Relaxed structures from a DFT study of Rh(CO)2 adsorbed on Rh(211)

They can include metastable forms and reference structures, such as a clean host or a free molecule. Learned potentials proposed many of the starting structures, and made any amorphous part.

A slab (C2O2Rh73), relaxed in rev-vdW-DF2 with the first 36 atoms held:
77
Lattice="10.4379 0 0 -2.0876 10.227 0 0 0 25" pbc="T T F"
Rh 9.394 0.852 6
Rh 7.307 2.557 6
Rh 5.219 4.261 6
Rh 3.131 5.966 6
Rh 1.044 7.67 6
Rh -1.044 9.375 6
Rh 3.479 0 6.778
Rh 1.392 1.704 6.778
Rh -0.696 3.409 6.778
Rh 7.654 5.114 6.778
Rh 5.567 6.818 6.778
Rh 3.479 8.523 6.778
Rh 5.915 0.852 7.556
Rh 3.827 2.557 7.556
Rh 1.74 4.261 7.556
Rh -0.348 5.966 7.556
Rh 8.002 7.67 7.556
Rh 5.915 9.375 7.556
Rh 0 0 8.334
Rh 8.35 1.704 8.334
Rh 6.263 3.409 8.334
Rh 4.175 5.114 8.334
Rh 2.088 6.818 8.334
Rh 0 8.523 8.334
Rh 2.436 0.852 9.112
Rh 0.348 2.557 9.112
Rh 8.698 4.261 9.112
Rh 6.611 5.966 9.112
Rh 4.523 7.67 9.112
Rh 2.436 9.375 9.112
Rh 6.959 0 9.89
Rh 4.871 1.704 9.89
Rh 2.783 3.409 9.89
Rh 0.696 5.114 9.89
Rh -1.392 6.818 9.89
Rh 6.959 8.523 9.89
Rh 9.375 0.844 10.643
Rh 1.043 7.647 10.635
Rh 7.29 2.547 10.657
Rh 5.212 4.253 10.653
Rh 3.122 5.95 10.654
Rh -1.055 9.359 10.651
Rh 1.374 1.682 11.399
Rh 9.723 3.388 11.4
Rh 7.637 5.094 11.402
Rh 5.551 6.794 11.401
Rh 3.462 8.498 11.406
Rh 1.367 10.202 11.411
Rh 5.908 0.851 12.18
Rh 3.825 2.551 12.179
Rh 1.738 4.262 12.183
Rh -0.35 5.97 12.182
Rh 8.004 7.668 12.182
Rh 5.918 9.37 12.186
Rh 10.418 0.024 12.987
Rh 8.34 1.706 13.031
Rh 6.258 3.415 13.047
Rh 4.17 5.114 13.04
Rh 2.078 6.819 13.025
Rh 0.007 8.517 13.002
Rh 2.421 0.838 13.747
Rh 0.334 2.554 13.697
Rh 8.69 4.25 13.697
Rh 6.597 5.964 13.706
Rh 4.526 7.663 13.699
Rh 2.435 9.359 13.712
Rh 4.838 1.659 14.418
Rh 2.748 3.364 14.414
Rh 0.675 5.061 14.421
Rh 6.928 8.515 14.441
Rh 4.835 10.191 14.417
Rh 9.031 6.749 14.508
Rh -1.061 9.34 15.274
C -0.826 7.586 16.236
C 0.43 0.185 16.674
O -0.489 7.191 17.291
O 0.038 0.856 17.527

A slab (C2O2Rh73), relaxed in rev-vdW-DF2 with the first 36 atoms held:
77
Lattice="10.4379 0 0 -2.0876 10.227 0 0 0 25" pbc="T T F"
Rh 9.394 0.852 6
Rh 7.307 2.557 6
Rh 5.219 4.261 6
Rh 3.131 5.966 6
Rh 1.044 7.67 6
Rh -1.044 9.375 6
Rh 3.479 0 6.778
Rh 1.392 1.704 6.778
Rh -0.696 3.409 6.778
Rh 7.654 5.114 6.778
Rh 5.567 6.818 6.778
Rh 3.479 8.523 6.778
Rh 5.915 0.852 7.556
Rh 3.827 2.557 7.556
Rh 1.74 4.261 7.556
Rh -0.348 5.966 7.556
Rh 8.002 7.67 7.556
Rh 5.915 9.375 7.556
Rh 0 0 8.334
Rh 8.35 1.704 8.334
Rh 6.263 3.409 8.334
Rh 4.175 5.114 8.334
Rh 2.088 6.818 8.334
Rh 0 8.523 8.334
Rh 2.436 0.852 9.112
Rh 0.348 2.557 9.112
Rh 8.698 4.261 9.112
Rh 6.611 5.966 9.112
Rh 4.523 7.67 9.112
Rh 2.436 9.375 9.112
Rh 6.959 0 9.89
Rh 4.871 1.704 9.89
Rh 2.783 3.409 9.89
Rh 0.696 5.114 9.89
Rh -1.392 6.818 9.89
Rh 6.959 8.523 9.89
Rh 9.382 0.84 10.649
Rh 5.209 4.247 10.649
Rh 7.3 2.549 10.652
Rh 3.114 5.96 10.667
Rh 1.032 7.656 10.656
Rh -1.046 9.357 10.667
Rh 1.375 1.681 11.402
Rh 9.725 3.386 11.398
Rh 7.635 5.092 11.398
Rh 5.548 6.797 11.402
Rh 3.454 8.503 11.415
Rh 1.378 10.198 11.415
Rh 5.902 0.836 12.188
Rh 3.828 2.553 12.174
Rh 1.74 4.261 12.167
Rh -0.356 5.956 12.188
Rh 8.002 7.67 12.168
Rh 5.911 9.375 12.174
Rh 8.352 1.702 13.034
Rh 6.26 3.411 13.034
Rh 4.171 5.11 13.025
Rh 2.11 6.793 13.025
Rh -0.029 8.54 13.025
Rh 8.347 10.223 13.025
Rh 2.419 0.875 13.704
Rh 0.339 2.551 13.691
Rh 8.666 4.223 13.691
Rh 6.607 5.956 13.691
Rh 4.548 7.659 13.704
Rh 2.452 9.396 13.875
Rh 4.847 1.733 14.417
Rh 2.747 3.386 14.416
Rh 6.943 8.482 14.417
Rh 4.903 10.209 14.416
Rh 0.65 5.033 14.501
Rh 8.977 6.757 14.501
Rh 0.997 7.614 15.241
C 2.21 9.12 15.806
C -0.227 6.112 16.032
O 2.51 9.505 16.88
O -0.419 5.878 17.183

A slab (C2O2Rh73), relaxed in rev-vdW-DF2 with the first 36 atoms held:
77
Lattice="10.4379 0 0 -2.0876 10.227 0 0 0 25" pbc="T T F"
Rh 9.394 0.852 6
Rh 7.307 2.557 6
Rh 5.219 4.261 6
Rh 3.131 5.966 6
Rh 1.044 7.67 6
Rh -1.044 9.375 6
Rh 3.479 0 6.778
Rh 1.392 1.704 6.778
Rh -0.696 3.409 6.778
Rh 7.654 5.114 6.778
Rh 5.567 6.818 6.778
Rh 3.479 8.523 6.778
Rh 5.915 0.852 7.556
Rh 3.827 2.557 7.556
Rh 1.74 4.261 7.556
Rh -0.348 5.966 7.556
Rh 8.002 7.67 7.556
Rh 5.915 9.375 7.556
Rh 0 0 8.334
Rh 8.35 1.704 8.334
Rh 6.263 3.409 8.334
Rh 4.175 5.114 8.334
Rh 2.088 6.818 8.334
Rh 0 8.523 8.334
Rh 2.436 0.852 9.112
Rh 0.348 2.557 9.112
Rh 8.698 4.261 9.112
Rh 6.611 5.966 9.112
Rh 4.523 7.67 9.112
Rh 2.436 9.375 9.112
Rh 6.959 0 9.89
Rh 4.871 1.704 9.89
Rh 2.783 3.409 9.89
Rh 0.696 5.114 9.89
Rh -1.392 6.818 9.89
Rh 6.959 8.523 9.89
Rh 7.288 2.549 10.643
Rh -1.045 9.352 10.635
Rh 9.383 0.837 10.651
Rh 5.202 4.251 10.657
Rh 3.125 5.957 10.653
Rh 1.034 7.654 10.653
Rh 1.367 1.679 11.411
Rh 9.725 3.387 11.399
Rh 7.635 5.093 11.4
Rh 5.55 6.799 11.402
Rh 3.464 8.498 11.401
Rh 1.375 10.203 11.405
Rh 5.918 0.847 12.186
Rh 3.82 2.555 12.18
Rh 1.738 4.255 12.179
Rh -0.35 5.966 12.183
Rh 8 7.675 12.182
Rh 5.916 9.373 12.182
Rh 8.331 1.729 12.987
Rh 6.253 3.411 13.031
Rh 4.17 5.12 13.047
Rh 2.083 6.819 13.04
Rh -0.009 8.523 13.025
Rh -2.08 10.22 13
Rh 2.435 0.837 13.712
Rh 0.334 2.542 13.747
Rh 8.685 4.26 13.696
Rh 6.602 5.955 13.697
Rh 4.509 7.669 13.706
Rh 2.438 9.368 13.699
Rh 4.835 1.669 14.417
Rh 2.75 3.364 14.418
Rh 0.661 5.069 14.413
Rh 9.025 6.767 14.421
Rh 4.842 10.221 14.441
Rh 6.943 8.454 14.508
Rh 9.381 0.817 15.273
C 7.506 9.292 16.243
C 8.802 1.916 16.66
O 7.826 8.897 17.302
O 8.423 2.605 17.504

A slab (C2O2Rh73), relaxed in rev-vdW-DF2 with the first 36 atoms held:
77
Lattice="10.4379 0 0 -2.0876 10.227 0 0 0 25" pbc="T T F"
Rh 9.394 0.852 6
Rh 7.307 2.557 6
Rh 5.219 4.261 6
Rh 3.131 5.966 6
Rh 1.044 7.67 6
Rh -1.044 9.375 6
Rh 3.479 0 6.778
Rh 1.392 1.704 6.778
Rh -0.696 3.409 6.778
Rh 7.654 5.114 6.778
Rh 5.567 6.818 6.778
Rh 3.479 8.523 6.778
Rh 5.915 0.852 7.556
Rh 3.827 2.557 7.556
Rh 1.74 4.261 7.556
Rh -0.348 5.966 7.556
Rh 8.002 7.67 7.556
Rh 5.915 9.375 7.556
Rh 0 0 8.334
Rh 8.35 1.704 8.334
Rh 6.263 3.409 8.334
Rh 4.175 5.114 8.334
Rh 2.088 6.818 8.334
Rh 0 8.523 8.334
Rh 2.436 0.852 9.112
Rh 0.348 2.557 9.112
Rh 8.698 4.261 9.112
Rh 6.611 5.966 9.112
Rh 4.523 7.67 9.112
Rh 2.436 9.375 9.112
Rh 6.959 0 9.89
Rh 4.871 1.704 9.89
Rh 2.783 3.409 9.89
Rh 0.696 5.114 9.89
Rh -1.392 6.818 9.89
Rh 6.959 8.523 9.89
Rh 7.297 2.543 10.649
Rh -1.056 9.362 10.649
Rh 9.388 0.844 10.652
Rh 5.201 4.256 10.667
Rh 3.12 5.952 10.656
Rh 1.042 7.652 10.667
Rh 1.375 1.681 11.398
Rh 9.723 3.388 11.398
Rh 7.635 5.092 11.402
Rh 5.542 6.799 11.415
Rh 3.466 8.494 11.415
Rh 1.375 10.204 11.402
Rh 5.916 0.848 12.174
Rh 3.827 2.556 12.167
Rh 1.732 4.251 12.188
Rh -0.348 5.966 12.167
Rh 7.998 7.67 12.174
Rh 5.902 9.359 12.188
Rh 8.348 1.706 13.034
Rh 6.259 3.405 13.025
Rh 4.198 5.089 13.025
Rh 2.059 6.835 13.025
Rh -0.003 8.518 13.025
Rh -2.086 10.225 13.034
Rh 2.427 0.846 13.691
Rh 0.316 2.518 13.691
Rh 8.694 4.251 13.691
Rh 6.636 5.954 13.704
Rh 2.419 9.397 13.704
Rh 4.54 7.691 13.875
Rh 6.934 0.028 14.416
Rh 4.835 1.681 14.417
Rh 9.031 6.777 14.417
Rh 6.991 8.504 14.416
Rh 2.737 3.329 14.501
Rh 0.627 5.052 14.501
Rh 3.085 5.909 15.241
C 4.309 7.406 15.806
C 1.859 4.408 16.032
O 4.619 7.783 16.88
O 1.669 4.175 17.184
